Relaxed structures from a DFT study of interstitial H near the interface of amorphous HfO2 on amorphous Al2O3

They can include metastable forms and reference structures, such as a clean host or a free molecule. Learned potentials proposed many of the starting structures, and made any amorphous part.

A periodic cell (Al52HHf40O158, net moment 1 μB), relaxed in HSE06:
251
Lattice="11 0 0 0 11 0 0 0 23.3476" pbc="T T T"
Al 1.327 1.513 0.002
Al 3.293 7.117 0.051
O 0.766 4.505 0.151
Hf 0.033 6.54 0.218
Hf 4.696 2.26 0.453
O 9.692 3.053 0.535
O 3.759 5.419 0.52
O 7.252 7.293 0.491
Hf 1.284 9.421 0.45
O 2.479 0.151 0.624
Hf 8.177 1.841 0.828
Hf 8.079 8.96 1.08
Hf 4.409 9.969 1.081
O 1.736 7.461 1.153
O 10.136 8.286 1.151
O 4.412 7.81 1.349
O 8.626 -0.001 1.48
O 7.426 4.989 1.581
O 1.004 1.931 1.726
O 6.329 9.826 1.773
O 5.046 3.737 1.943
O 10.153 5.651 2.001
Hf 5.225 5.783 1.974
O 4.434 1.202 2.06
Hf 0.071 3.774 2.162
O 1.051 9.692 2.49
O 7.072 1.768 2.632
Hf 2.416 0.752 2.845
O 3.611 10.056 2.94
Hf 2.79 8.139 3.017
O 1.62 4.407 3.073
Hf 10.631 8.258 3.176
O 8.428 9.011 3.158
Hf 8.394 5.257 3.306
O 3.794 6.35 3.317
Hf 7.365 10.876 3.352
O 9.526 3.491 3.527
O 6.568 6.465 3.501
Hf 5.289 2.667 3.686
O 1.146 7.123 3.722
O 3.47 1.909 4.179
O 9.369 6.937 4.206
O 7.08 3.968 4.332
O 8.94 0.551 4.487
O 1.256 0.873 4.477
O 4.504 4.324 4.541
Hf 2.531 5.271 4.596
Hf 7.421 7.933 4.742
O 6.336 9.757 4.715
Hf 8.374 2.503 5.045
O 3.129 8.477 4.996
O 10.733 9.141 4.981
O 6.424 1.582 5.17
Hf 10.745 0.099 5.49
O 1.88 3.583 5.596
Hf 5.666 5.582 5.677
O 7.689 6.072 5.795
O 5.704 7.607 5.852
Hf 4.565 9.303 5.969
O 4.123 0.29 6.088
Hf 2.589 1.686 6.117
O 1.278 6.099 6.088
Hf 10.472 7.213 6.122
O 10.245 2.07 6.176
O 10.023 5.119 6.162
O 8.535 8.622 6.227
O 3.769 5.866 6.494
O 1.372 0.052 6.852
O 8.088 3.186 6.904
O 4.312 2.839 6.991
Hf 0.617 4.178 7.037
Hf 5.614 1.249 7.182
O 0.861 8.235 7.345
O 9.862 10.635 7.409
O 7.69 0.834 7.526
O 6.242 5.013 7.547
Hf 8.387 5.121 7.498
Hf 7.878 9.848 7.587
Hf 2.515 6.995 7.653
O 5.838 10.132 7.664
O 1.569 2.462 7.849
O 3.667 8.723 7.827
O 9.532 6.953 7.882
Hf 9.39 1.819 8.077
O 10.039 3.82 8.427
O 1.481 5.372 8.427
Hf 0.604 9.968 8.375
Hf 4.834 4.047 8.621
O 3.838 0.811 8.669
O 5.957 2.378 8.921
O 4.095 5.908 9.326
O 10.963 0.833 9.374
O 8.356 9.26 9.38
Hf 4.259 9.945 9.402
Hf 2.191 1.67 9.613
O 8.355 5.493 9.554
O 3.153 3.525 9.71
O 2.098 10.358 9.748
O 2.215 7.337 9.94
Hf 9.398 7.356 9.88
O 10.963 8.702 9.934
O 8.849 2.197 10.004
O 5.767 8.475 10.011
Hf 2.171 5.259 10.304
O 5.835 10.964 10.409
Hf 9.561 4.075 10.521
O 0.75 3.832 10.566
O 5.596 3.998 10.797
Hf 5.571 1.912 10.868
Hf 4.515 7.162 10.87
O 10.49 6.077 11.025
Hf 7.215 9.622 11.07
O 3.621 8.98 11.23
Hf 10.163 0.869 11.293
O 3.696 1.493 11.252
Hf 1.507 8.912 11.34
O 8.344 7.893 11.508
O 1.257 1.474 11.578
O 8.223 0.285 11.771
Al 6.497 4.771 12.05
O 3.194 5.986 12.024
O 6.117 6.512 12.028
O 10.142 2.716 12.126
O 8.226 4.452 12.055
O 10.965 10.141 12.102
Al 0.842 3.199 12.218
Al 2.708 1.234 12.72
O 6.442 2.08 12.696
Al 10.722 6.302 12.773
O 1.095 7.476 12.835
Al 7.455 7.342 12.978
O 6.797 9.104 13.006
O 0.614 4.801 13.099
O 2.113 10.473 13.209
Al 8.093 1.337 13.325
O 2.223 2.946 13.33
O 9.043 6.357 13.577
Al 2.715 6.655 13.625
O 4.193 0.693 13.695
O 9.789 0.731 13.688
O 6.558 4.615 13.847
Al 0.318 10.679 13.851
Al 8.346 4.55 13.957
O 3.529 8.227 14.016
Al 5.607 1.564 14.193
O 8.605 2.817 14.294
Al 3.546 10.043 14.271
O 6.995 0.484 14.527
O 4.349 5.897 14.516
Al 1.502 4.127 14.638
O 6.736 7.32 14.75
Al 6.825 9.719 14.668
O 0.859 1.223 14.822
Al 10.201 2.124 14.887
Al 4.883 7.557 15.031
Al 5.371 4.635 15.123
O 1.916 5.88 15.057
O 10.826 9.652 15.215
O 10.825 3.81 15.327
O 5.17 9.532 15.312
O 5.221 2.83 15.378
O 8.229 9.178 15.602
O 8.417 5.204 15.792
O 3.034 10.793 15.806
Al 2.209 1.385 15.93
O 2.421 3.245 15.917
Al 8.215 7.292 15.864
O 9.988 7.077 16.197
O 9.653 1.212 16.307
Al 9.339 10.414 16.323
Al 10.237 5.173 16.416
Al 0.058 8.456 16.498
O 4.334 7.408 16.704
Al 2.247 6.277 16.789
O 5.854 4.878 16.878
Al 4.386 10.304 16.981
Al 5.503 2.428 17.136
O 1.636 7.949 17.161
O 5.251 0.768 17.296
Al 7.64 4.647 17.326
O 0.721 5.498 17.329
O 7.249 2.842 17.364
Al 8.519 1.647 17.55
O 7.388 7.164 17.483
O 2.395 1.614 17.635
O 10.344 9.687 17.627
O 8.026 10.97 17.589
Al 2.506 3.45 17.711
O 3.196 5.206 17.843
Al 5.653 7.633 17.82
O 9.596 4.35 17.914
O 5.584 9.36 18.057
O 3.029 10.108 18.275
O 4.358 3.171 18.376
Al 4.888 4.982 18.427
Al 2.161 8.666 18.7
Al 6.974 10.204 18.725
O 1.201 3.575 18.942
Al 0.149 5.073 19.014
Al 2.55 0.613 19.053
O 9.156 2.026 19.117
O 7.65 5.109 19.065
O 5.338 6.565 19.158
Al 8.08 6.94 19.242
Al 10.687 10.364 19.227
O 0.805 0.681 19.488
O 9.813 6.777 19.453
O 7.806 8.843 19.499
Al 8.846 3.809 19.57
O 0.707 8.993 19.667
O 1.181 6.251 19.913
O 3.112 7.906 19.938
O 6.777 0.4 20.098
O 2.743 1.936 20.238
Al 0.969 2.361 20.207
O 5.365 4.397 20.222
Al 3.991 3.165 20.338
Al 0.053 7.526 20.425
O 9.512 10.786 20.433
Al 8.334 1.266 20.545
O 10.316 4.155 20.53
O 3.723 10.641 20.726
O 7.864 3.014 20.841
Al 2.73 6.266 20.762
Al 5.793 6.043 20.936
O 7.312 6.971 20.94
O 3.007 4.481 21.101
Al 4.076 8.712 21.2
Al 7.349 8.696 21.204
Al 5.418 0.272 21.304
H 3.151 0.011 21.408
O 5.099 2.179 21.351
O 5.726 9.365 21.373
Al 6.402 3.445 21.614
O 4.388 6.914 21.701
O 0.506 2.394 21.933
O 0.024 8.002 22.122
Al 9.632 10.651 22.188
O 8.552 1.034 22.325
O 6.453 5.059 22.336
Al 10.386 3.845 22.371
O 1.973 6.316 22.384
O 8.428 9.361 22.432
O 9.439 5.464 22.708
O 3.141 8.906 22.732
Al 2.513 4.535 22.883
O 0.186 10.951 22.94
O 5.124 0.335 23.044
O 2.838 2.768 23.219
O 6.614 2.678 23.27
Al 7.776 5.697 23.327

A periodic cell (Al52HHf40O158, charge -1), relaxed in HSE06:
251
Lattice="11 0 0 0 11 0 0 0 23.3476" pbc="T T T"
Al 7.804 5.692 0.022
Al 3.316 7.153 0.018
O 0.76 4.505 0.115
O 9.62 3.169 0.316
Hf 0.039 6.507 0.3
Hf 1.204 9.487 0.292
Hf 4.748 2.268 0.438
O 2.433 0.149 0.479
O 3.778 5.448 0.509
O 7.071 7.213 0.611
Hf 8.26 1.809 0.865
Hf 4.492 9.992 0.982
Hf 8.025 8.897 1.075
O 1.74 7.61 1.162
O 9.981 8.143 1.185
O 4.399 7.824 1.341
O 8.52 10.895 1.44
O 1.055 1.943 1.597
O 7.434 4.971 1.626
Hf 5.355 5.809 1.843
O 6.275 9.772 1.818
O 4.385 1.104 1.983
O 5.039 3.733 1.955
O 10.089 5.541 1.979
Hf 10.823 3.584 2.096
H 9.634 1.98 2.274
O 0.822 9.873 2.292
O 7.014 1.729 2.629
O 3.371 9.918 2.642
Hf 2.321 0.729 2.712
O 1.453 4.308 3.001
Hf 2.853 7.983 3.066
Hf 10.605 8.41 3.148
O 8.411 9.019 3.172
O 3.797 6.236 3.257
Hf 8.406 5.309 3.388
Hf 7.352 10.868 3.352
O 6.522 6.476 3.507
Hf 5.269 2.644 3.676
O 1.102 7.206 3.688
O 9.509 3.668 3.782
O 3.447 1.826 4.104
O 9.419 6.993 4.19
O 1.221 0.836 4.399
O 6.974 3.955 4.355
Hf 2.473 5.056 4.428
O 8.9 0.535 4.525
O 4.425 4.26 4.575
O 6.297 9.718 4.695
Hf 7.439 7.928 4.751
O 3.232 8.453 4.966
O 10.755 9.169 5.007
Hf 8.346 2.506 5.05
O 6.399 1.562 5.184
Hf 10.735 0.133 5.481
O 1.836 3.487 5.541
Hf 5.721 5.511 5.612
O 7.768 5.994 5.665
O 5.729 7.527 5.884
Hf 2.6 1.62 6.047
O 1.467 6.066 6.03
Hf 4.639 9.271 6.01
O 4.13 0.232 6.086
Hf 10.639 7.204 6.075
O 10.274 2.061 6.178
O 10.152 5.175 6.188
O 8.499 8.657 6.225
O 1.39 0.035 6.808
O 3.941 5.601 6.798
O 4.27 2.776 6.88
O 8.164 3.212 6.888
Hf 0.691 4.154 7.044
Hf 5.608 1.248 7.193
O 0.978 8.209 7.334
O 9.894 10.642 7.429
O 7.704 0.868 7.548
O 6.368 4.997 7.496
Hf 8.478 5.149 7.47
Hf 7.92 9.878 7.604
Hf 2.626 6.939 7.703
O 5.876 10.126 7.664
O 1.623 2.44 7.832
O 9.598 7.011 7.83
O 3.736 8.686 7.86
Hf 9.426 1.827 8.074
O 10.097 3.825 8.417
Hf 4.733 4.171 8.369
O 1.51 5.366 8.437
Hf 0.659 9.955 8.354
O 3.895 0.814 8.687
O 5.907 2.509 8.824
O 0.016 0.84 9.367
O 4.107 5.956 9.354
O 8.384 9.258 9.385
Hf 4.314 9.95 9.43
O 8.427 5.517 9.52
Hf 2.228 1.685 9.617
O 3.219 3.545 9.668
O 2.14 10.354 9.733
Hf 9.44 7.367 9.855
O 10.996 8.722 9.912
O 8.881 2.215 9.991
O 2.203 7.327 9.951
O 5.801 8.492 10.036
Hf 2.21 5.258 10.328
O 5.89 0.015 10.391
Hf 9.604 4.081 10.516
O 0.814 3.806 10.566
Hf 5.546 2.024 10.772
O 5.599 4.049 10.86
Hf 4.574 7.16 10.912
O 10.542 6.077 11.009
Hf 7.253 9.652 11.073
O 3.703 1.522 11.245
O 3.65 8.973 11.234
Hf 10.216 0.863 11.287
Hf 1.534 8.901 11.338
O 8.399 7.908 11.498
O 1.288 1.465 11.592
O 8.29 0.283 11.759
O 8.275 4.472 12.046
O 3.226 5.984 12.03
O 6.176 6.531 12.048
O 10.175 2.722 12.106
Al 6.542 4.782 12.074
O 0.001 10.131 12.103
Al 0.876 3.19 12.232
O 6.474 2.071 12.626
Al 2.746 1.224 12.728
Al 10.761 6.293 12.765
O 1.129 7.467 12.839
Al 7.521 7.362 12.977
O 6.85 9.117 13.002
O 0.656 4.793 13.1
O 2.139 10.473 13.216
Al 8.126 1.353 13.29
O 2.242 2.922 13.362
O 9.093 6.359 13.567
Al 2.748 6.632 13.642
O 4.246 0.666 13.652
O 9.837 0.748 13.672
O 6.606 4.608 13.857
Al 0.347 10.68 13.865
Al 8.393 4.558 13.963
O 3.557 8.213 14.001
Al 5.641 1.574 14.133
O 8.641 2.82 14.275
Al 3.588 10.037 14.258
O 7.028 0.5 14.497
O 4.388 5.885 14.486
Al 1.531 4.09 14.676
O 6.774 7.317 14.737
Al 6.848 9.739 14.663
O 0.874 1.204 14.885
Al 10.224 2.117 14.899
Al 4.917 7.548 15.018
Al 5.403 4.625 15.119
O 1.961 5.839 15.074
O 10.836 9.641 15.209
O 10.841 3.811 15.332
O 5.193 9.518 15.287
O 5.245 2.815 15.356
O 8.241 9.189 15.607
O 8.441 5.206 15.784
O 3.075 10.805 15.778
Al 8.223 7.307 15.878
Al 2.205 1.343 16.03
O 2.413 3.194 15.983
O 9.993 7.082 16.202
O 9.655 1.212 16.31
Al 9.347 10.415 16.343
Al 10.252 5.18 16.425
Al 0.07 8.455 16.499
O 4.342 7.366 16.679
Al 2.273 6.248 16.811
O 5.87 4.888 16.864
Al 4.37 10.303 16.985
Al 5.526 2.404 17.126
O 1.636 7.915 17.148
O 5.308 0.736 17.306
O 7.267 2.846 17.345
Al 7.652 4.656 17.312
O 0.726 5.503 17.348
O 7.384 7.168 17.475
Al 8.528 1.648 17.558
O 10.376 9.701 17.628
O 8.034 10.972 17.595
O 2.502 1.542 17.735
Al 2.572 3.38 17.775
Al 5.644 7.628 17.811
O 9.595 4.362 17.91
O 3.209 5.175 17.877
O 5.561 9.349 18.017
O 2.988 10.053 18.192
O 4.432 3.171 18.38
Al 4.921 4.98 18.439
Al 2.134 8.648 18.686
Al 6.909 10.248 18.698
O 1.192 3.541 18.933
Al 0.175 5.047 19.024
O 7.639 5.122 19.047
O 9.159 2.038 19.123
Al 2.731 0.495 19.231
O 5.337 6.577 19.158
Al 10.723 10.366 19.24
Al 8.039 6.963 19.257
O 0.902 0.613 19.544
O 9.759 6.877 19.508
O 7.692 8.858 19.488
Al 8.829 3.827 19.558
O 0.696 8.97 19.679
O 3.08 7.913 19.94
O 1.143 6.25 19.962
O 6.739 0.423 20.087
O 2.808 1.99 20.249
Al 1.057 2.289 20.166
O 5.378 4.432 20.253
Al 4.019 3.217 20.402
O 9.475 10.767 20.386
Al 8.303 1.274 20.54
O 10.275 4.249 20.5
Al 0.028 7.542 20.485
O 3.812 10.639 20.527
O 7.859 3.03 20.832
Al 2.716 6.307 20.787
Al 5.753 6.074 20.974
O 7.276 6.979 20.959
O 3.007 4.533 21.112
Al 4.011 8.877 21.133
Al 7.274 8.707 21.189
Al 5.318 0.294 21.25
O 5.113 2.241 21.425
O 5.693 9.368 21.5
Al 6.443 3.464 21.678
O 4.353 6.96 21.705
O 0.542 2.426 21.86
Al 9.544 10.607 22.136
O 0.099 8.086 22.197
O 8.516 1.005 22.31
Al 10.426 3.912 22.274
O 6.447 5.086 22.39
O 1.961 6.348 22.424
O 8.395 9.279 22.43
O 9.455 5.613 22.681
O 3.143 8.955 22.762
Al 2.519 4.563 22.894
O 0.087 10.936 22.856
O 5.191 0.367 23.024
Al 1.422 1.578 23.23
O 2.892 2.803 23.186
O 6.668 2.715 23.33

A periodic cell (Al52HHf40O158, charge -1), relaxed in HSE06:
251
Lattice="11 0 0 0 11 0 0 0 23.3476" pbc="T T T"
Al 3.325 7.205 0.022
O 0.752 4.595 0.135
Al 7.694 5.672 0.066
Hf 0.005 6.623 0.066
Hf 1.243 9.562 0.32
Hf 4.697 2.297 0.428
O 2.45 0.242 0.526
O 9.721 3.01 0.527
O 3.744 5.499 0.543
O 7.023 7.22 0.648
Hf 8.195 1.8 0.797
Hf 4.502 10.034 0.998
O 1.715 7.648 1.139
O 9.922 8.122 1.141
Hf 8.01 8.9 1.087
O 4.39 7.853 1.378
O 8.562 10.938 1.484
O 1.024 1.99 1.704
O 7.375 4.957 1.663
O 6.284 9.818 1.838
Hf 5.316 5.831 1.891
O 4.424 1.142 2.006
O 5.025 3.743 1.952
Hf 0.051 3.827 2.144
O 10.114 5.618 2.063
O 0.787 9.851 2.317
O 7.084 1.754 2.628
O 3.35 9.954 2.631
Hf 2.354 0.777 2.755
O 1.62 4.419 3.084
Hf 2.859 8.003 3.051
Hf 10.634 8.296 3.086
O 8.415 9.005 3.164
O 3.868 6.284 3.337
Hf 8.428 5.251 3.352
Hf 7.387 10.874 3.368
O 9.532 3.467 3.547
O 6.565 6.455 3.549
Hf 5.312 2.64 3.661
O 1.159 7.183 3.703
O 3.498 1.835 4.143
O 9.402 6.959 4.207
O 7.075 3.939 4.364
O 8.969 0.534 4.489
O 1.277 0.842 4.455
O 4.516 4.237 4.604
Hf 2.604 5.151 4.612
O 6.364 9.734 4.746
Hf 7.466 7.92 4.752
O 3.244 8.533 4.931
O 10.757 9.127 4.947
Hf 8.396 2.482 5.047
O 6.454 1.537 5.159
Hf 10.774 0.065 5.47
O 1.912 3.506 5.592
Hf 5.723 5.547 5.645
O 7.755 6.021 5.758
O 5.778 7.576 5.915
Hf 4.648 9.265 6.023
O 4.174 0.25 6.102
Hf 2.624 1.614 6.094
O 10.075 5.078 6.135
O 1.338 6.048 6.061
Hf 10.537 7.181 6.071
O 10.287 2.046 6.176
O 8.581 8.591 6.243
O 3.821 5.855 6.484
O 1.412 0.002 6.829
O 8.129 3.157 6.91
O 4.347 2.798 7.003
Hf 0.649 4.125 7.028
Hf 5.655 1.226 7.185
O 0.924 8.2 7.317
O 9.906 10.604 7.408
O 7.735 0.807 7.515
O 6.289 4.983 7.524
Hf 8.441 5.094 7.48
Hf 7.924 9.822 7.59
Hf 2.557 6.942 7.664
O 5.883 10.11 7.695
O 1.604 2.407 7.842
O 3.703 8.681 7.843
O 9.606 6.91 7.858
Hf 9.439 1.781 8.072
O 10.083 3.788 8.421
O 1.517 5.321 8.416
Hf 0.65 9.926 8.366
Hf 4.886 4.017 8.614
O 3.878 0.779 8.694
O 6.002 2.345 8.927
O 4.128 5.877 9.316
O 0.002 0.79 9.376
O 8.393 9.22 9.377
Hf 4.288 9.913 9.422
O 8.393 5.463 9.534
Hf 2.216 1.641 9.622
O 3.197 3.491 9.693
O 2.129 10.321 9.747
O 2.246 7.289 9.942
Hf 9.437 7.312 9.862
O 0.002 8.662 9.922
O 8.891 2.16 9.993
O 5.792 8.441 10.022
Hf 2.205 5.212 10.302
O 5.854 10.927 10.44
Hf 9.591 4.035 10.518
O 0.798 3.773 10.564
O 5.619 3.969 10.79
Hf 5.578 1.88 10.872
Hf 4.537 7.124 10.874
O 10.528 6.028 11.009
Hf 7.25 9.583 11.073
O 3.64 8.941 11.236
Hf 10.194 0.832 11.3
O 3.703 1.476 11.268
Hf 1.527 8.871 11.356
O 8.378 7.847 11.493
O 1.278 1.429 11.594
O 8.249 0.255 11.763
O 8.245 4.407 12.037
Al 6.519 4.736 12.047
O 3.223 5.933 12.021
O 6.147 6.479 12.021
O 10.168 2.689 12.115
O 10.984 10.095 12.109
Al 0.871 3.158 12.23
Al 2.729 1.188 12.746
O 6.452 2.045 12.694
Al 10.753 6.247 12.766
O 1.119 7.425 12.827
Al 7.494 7.302 12.976
O 6.851 9.068 13.004
O 0.649 4.754 13.099
O 2.126 10.434 13.221
Al 8.108 1.303 13.321
O 2.232 2.886 13.366
O 9.076 6.3 13.549
Al 2.752 6.585 13.642
O 4.227 0.635 13.68
O 9.819 0.71 13.672
O 6.578 4.579 13.837
Al 0.331 10.641 13.877
Al 8.366 4.516 13.958
O 3.536 8.177 14.01
Al 5.62 1.526 14.204
O 8.618 2.78 14.282
Al 3.569 9.998 14.28
O 7.015 0.448 14.518
O 4.377 5.862 14.501
Al 1.512 4.051 14.678
O 6.763 7.286 14.739
Al 6.835 9.685 14.671
O 0.857 1.166 14.886
Al 10.208 2.084 14.901
Al 4.901 7.527 15.035
Al 5.401 4.607 15.129
O 1.943 5.8 15.069
O 10.814 9.609 15.22
O 10.817 3.776 15.319
O 5.177 9.487 15.286
O 5.231 2.804 15.378
O 8.224 9.156 15.63
O 8.405 5.177 15.778
O 3.042 10.758 15.797
Al 8.206 7.275 15.895
O 2.38 3.153 15.99
Al 2.177 1.302 16.051
O 9.974 7.05 16.198
O 9.637 1.188 16.315
Al 10.213 5.131 16.42
Al 9.329 10.39 16.363
Al 0.049 8.425 16.517
O 4.37 7.367 16.7
Al 2.206 6.206 16.812
O 5.87 4.864 16.877
Al 4.338 10.273 17.019
Al 5.498 2.389 17.149
O 1.626 7.887 17.142
O 5.259 0.724 17.27
Al 7.653 4.616 17.337
O 0.679 5.456 17.337
O 7.238 2.811 17.377
O 7.389 7.152 17.503
Al 8.523 1.636 17.574
O 10.366 9.684 17.643
O 8.023 10.958 17.608
O 2.456 1.523 17.758
Al 2.524 3.361 17.784
O 3.192 5.147 17.836
Al 5.654 7.622 17.84
O 9.533 4.295 17.88
O 5.563 9.345 18.054
O 2.954 10.039 18.221
O 4.396 3.155 18.396
Al 4.893 4.968 18.423
Al 2.12 8.601 18.703
Al 6.93 10.219 18.726
O 1.162 3.557 18.957
O 9.16 2.011 19.143
Al 0.166 5.106 19.06
O 7.649 5.108 19.076
O 5.307 6.555 19.169
Al 2.698 0.492 19.264
Al 8.101 6.93 19.265
Al 10.732 10.331 19.265
O 9.84 6.808 19.451
O 7.742 8.838 19.503
O 0.878 0.61 19.597
Al 8.838 3.803 19.576
O 0.686 8.927 19.684
O 1.28 6.311 19.817
O 3.138 7.967 19.956
O 6.75 0.423 20.087
Al 1.014 2.312 20.202
O 5.386 4.414 20.239
O 2.767 2.007 20.274
Al 3.993 3.223 20.396
O 9.497 10.747 20.425
O 10.264 4.239 20.527
O 3.828 10.671 20.538
Al 8.319 1.241 20.555
Al 0.082 7.478 20.563
Al 2.778 6.349 20.76
O 7.874 3.006 20.872
Al 5.756 6.075 20.963
O 7.301 6.963 20.967
O 3.031 4.569 21.129
Al 4.041 8.92 21.147
Al 7.297 8.698 21.199
Al 5.332 0.316 21.255
O 5.087 2.246 21.423
O 5.728 9.394 21.498
Al 6.417 3.473 21.637
H 10.796 6.234 21.628
O 4.39 6.993 21.721
O 0.503 2.479 21.906
O 0.166 8.433 22.223
Al 9.616 10.569 22.173
O 8.503 0.95 22.324
Al 10.357 3.915 22.36
O 6.372 5.077 22.397
O 1.993 6.448 22.379
O 8.405 9.272 22.452
O 3.201 9.021 22.796
Al 2.508 4.621 22.892
O 9.31 5.412 22.859
O 0.093 0.078 22.967
O 5.202 0.396 23.034
O 2.841 2.861 23.235
Al 1.32 1.604 23.302
O 6.647 2.716 23.306
